Relaxed crystal structures

Ca3TeO6 (R-3), relaxed in HSE06:
{"group": "R-3", "cell": {"a": 9.384, "c": 11.072}, "sites": [["Ca", "18f", 0.0387, 0.2679, 0.2091], ["Te", "3a", 0, 0, 0], ["Te", "3b", 0, 0, 0.5], ["O", "18f", 0.0262, 0.176, 0.8961], ["O", "18f", 0.0296, 0.1859, 0.4053]]}
